Relaxed structures from a DFT study of Ag on Nb's site at the 1/2⟨111⟩ edge dislocation in Nb (Im-3m)

They can include metastable forms and reference structures, such as a clean host or a free molecule. Learned potentials proposed many of the starting structures, and made any amorphous part.

The defect in the perfect supercell (AgNb215), relaxed in PBEsol with the first 40 atoms held:
216
Lattice="22.6749 0 0 11.3375 20.8283 4.0084 0 0 8.0168" pbc="T T T"
Nb 14.172 0 0
Nb 15.117 0 2.672
Nb 15.117 9.257 2.672
Nb 9.448 13.886 2.672
Nb 12.282 13.886 2.672
Nb 15.117 13.886 2.672
Nb 17.951 13.886 2.672
Nb 14.172 2.314 4.008
Nb 14.172 6.943 4.008
Nb 14.172 11.571 4.008
Nb 22.675 16.2 4.008
Nb 25.509 16.2 4.008
Nb 28.344 16.2 4.008
Nb 13.227 0 5.345
Nb 13.227 9.257 5.345
Nb 10.393 13.886 5.345
Nb 13.227 13.886 5.345
Nb 16.061 13.886 5.345
Nb 18.896 13.886 5.345
Nb 24.565 18.514 5.345
Nb 27.399 18.514 5.345
Nb 12.282 11.571 6.681
Nb 15.117 11.571 6.681
Nb 20.785 16.2 6.681
Nb 23.62 16.2 6.681
Nb 26.454 16.2 6.681
Nb 29.288 16.2 6.681
Nb 14.172 9.257 8.017
Nb 11.338 13.886 8.017
Nb 14.172 13.886 8.017
Nb 17.006 13.886 8.017
Nb 25.509 18.514 8.017
Nb 13.227 11.571 9.353
Nb 16.061 11.571 9.353
Nb 21.73 16.2 9.353
Nb 24.565 16.2 9.353
Nb 27.399 16.2 9.353
Nb 30.233 16.2 9.353
Nb 23.62 18.514 10.689
Nb 26.454 18.514 10.689
Nb 5.661 0.014 0.003
Nb 8.501 0.004 0
Nb 11.336 0.001 0.001
Nb 19.843 0.005 0
Nb 4.712 2.328 1.332
Nb 7.543 2.318 1.338
Nb 10.389 2.312 1.34
Nb 13.229 2.315 1.337
Nb 16.062 2.315 1.333
Nb 18.894 2.315 1.337
Nb 21.735 2.317 1.334
Nb 7.543 6.936 1.336
Nb 10.388 6.944 1.34
Nb 13.228 6.942 1.337
Nb 18.895 6.944 1.336
Nb 21.734 6.942 1.336
Nb 1.874 2.276 1.354
Nb 24.551 6.978 1.352
Nb 23.627 4.629 2.634
Nb 3.779 0.013 2.664
Nb 9.445 0.003 2.674
Nb 12.279 0.001 2.673
Nb 17.954 0.001 2.67
Nb 20.785 0.003 2.672
Nb 3.795 4.628 2.724
Nb 6.613 4.629 2.661
Nb 9.446 4.627 2.677
Nb 12.281 4.628 2.673
Nb 15.117 4.629 2.672
Nb 17.954 4.63 2.675
Nb 20.799 4.628 2.666
Nb 26.453 9.246 2.664
Nb 6.623 9.262 2.675
Nb 9.446 9.254 2.675
Nb 12.277 9.255 2.672
Nb 17.953 9.257 2.67
Nb 20.786 9.256 2.672
Nb 23.614 9.275 2.682
Nb 23.619 13.883 2.674
Nb 29.288 13.885 2.672
Nb 2.835 2.319 4.01
Nb 5.654 2.324 4.009
Nb 8.499 2.317 4.009
Nb 11.338 2.315 4.01
Nb 17.007 2.316 4.007
Nb 19.844 2.318 4.007
Nb 22.69 2.324 4.008
Nb 5.654 6.934 4.008
Nb 8.5 6.939 4.01
Nb 11.337 6.942 4.01
Nb 17.006 6.942 4.007
Nb 19.845 6.941 4.007
Nb 22.69 6.934 4.008
Nb 25.509 6.938 4.006
Nb 8.504 11.572 4.008
Nb 11.339 11.571 4.01
Nb 17.005 11.572 4.007
Nb 19.84 11.574 4.006
Nb 22.676 11.569 4.007
Nb 25.508 11.57 4.008
Nb 28.341 11.566 4.008
Nb 11.338 16.201 4.01
Nb 14.172 16.2 4.009
Nb 17.005 16.201 4.008
Nb 19.839 16.204 4.011
Nb 31.179 16.202 4.007
Nb 7.558 0.002 5.345
Nb 10.391 0 5.347
Nb 16.066 0.002 5.345
Nb 18.897 0.003 5.342
Nb 10.389 4.627 5.341
Nb 13.227 4.629 5.344
Nb 16.062 4.629 5.343
Nb 18.898 4.63 5.339
Nb 24.548 4.63 5.292
Nb 7.558 9.254 5.344
Nb 10.39 9.256 5.346
Nb 16.065 9.256 5.344
Nb 18.899 9.255 5.343
Nb 21.721 9.264 5.336
Nb 27.406 9.275 5.331
Nb 7.557 13.886 5.345
Nb 21.729 13.887 5.346
Nb 24.564 13.887 5.345
Nb 27.399 13.883 5.341
Nb 10.39 18.516 5.342
Nb 13.227 18.516 5.343
Nb 16.061 18.517 5.344
Nb 18.893 18.517 5.346
Nb 21.728 18.516 5.345
Nb 30.231 18.513 5.344
Nb 1.891 0.011 5.352
Nb 4.716 4.628 5.382
Nb 7.544 4.629 5.351
Nb 21.73 4.629 5.355
Nb 24.564 9.245 5.352
Nb 3.792 2.28 6.664
Nb 6.609 2.315 6.681
Nb 9.449 2.313 6.68
Nb 12.283 2.314 6.682
Nb 15.116 2.315 6.679
Nb 17.956 2.312 6.676
Nb 20.8 2.321 6.68
Nb 23.628 2.329 6.686
Nb 6.609 6.94 6.682
Nb 9.45 6.943 6.68
Nb 12.283 6.942 6.683
Nb 15.115 6.942 6.679
Nb 17.955 6.945 6.677
Nb 20.8 6.94 6.678
Nb 23.631 6.93 6.685
Nb 26.469 6.981 6.661
Nb 6.616 11.569 6.683
Nb 9.45 11.572 6.681
Nb 17.953 11.57 6.68
Nb 20.788 11.569 6.68
Nb 23.621 11.569 6.681
Nb 26.455 11.57 6.681
Nb 9.449 16.199 6.68
Nb 12.283 16.203 6.684
Nb 15.117 16.199 6.68
Nb 17.952 16.199 6.68
Nb 12.276 20.81 6.694
Nb 17.96 20.823 6.689
Nb 0.006 0.012 8.017
Nb 2.834 0.007 8.015
Nb 17.008 0.001 8.016
Ag 2.834 4.629 8.016
Nb 5.711 4.624 8.015
Nb 8.527 4.629 8.019
Nb 11.334 4.628 8.017
Nb 14.172 4.628 8.017
Nb 17.01 4.629 8.016
Nb 19.816 4.628 8.014
Nb 22.631 4.633 8.017
Nb 5.663 9.245 8.016
Nb 22.683 9.244 8.013
Nb 25.509 9.25 8.018
Nb 8.5 9.253 8.016
Nb 11.336 9.256 8.018
Nb 17.007 9.256 8.016
Nb 19.843 9.253 8.016
Nb 8.502 13.884 8.018
Nb 19.842 13.882 8.014
Nb 22.676 13.885 8.017
Nb 25.509 13.886 8.016
Nb 28.343 13.885 8.015
Nb 11.34 18.519 8.017
Nb 14.173 18.516 8.017
Nb 17.006 18.517 8.018
Nb 19.841 18.512 8.019
Nb 22.676 18.514 8.018
Nb 28.342 18.514 8.016
Nb 31.177 18.514 8.017
Nb 4.715 6.928 9.346
Nb 21.73 11.568 9.348
Nb 16.068 20.812 9.343
Nb 33.058 20.823 9.35
Nb 16.061 6.943 9.351
Nb 7.558 11.57 9.352
Nb 10.392 11.569 9.353
Nb 18.896 11.572 9.351
Nb 24.564 11.571 9.351
Nb 27.399 11.569 9.352
Nb 10.393 16.2 9.353
Nb 13.228 16.199 9.355
Nb 16.062 16.203 9.352
Nb 18.895 16.198 9.354
Nb 20.786 13.887 10.688
Nb 26.454 13.887 10.687
Nb 12.282 18.517 10.69
Nb 15.117 18.515 10.691
Nb 17.952 18.518 10.694
Nb 20.785 18.514 10.691
Nb 29.289 18.516 10.689
Nb 32.124 18.516 10.69
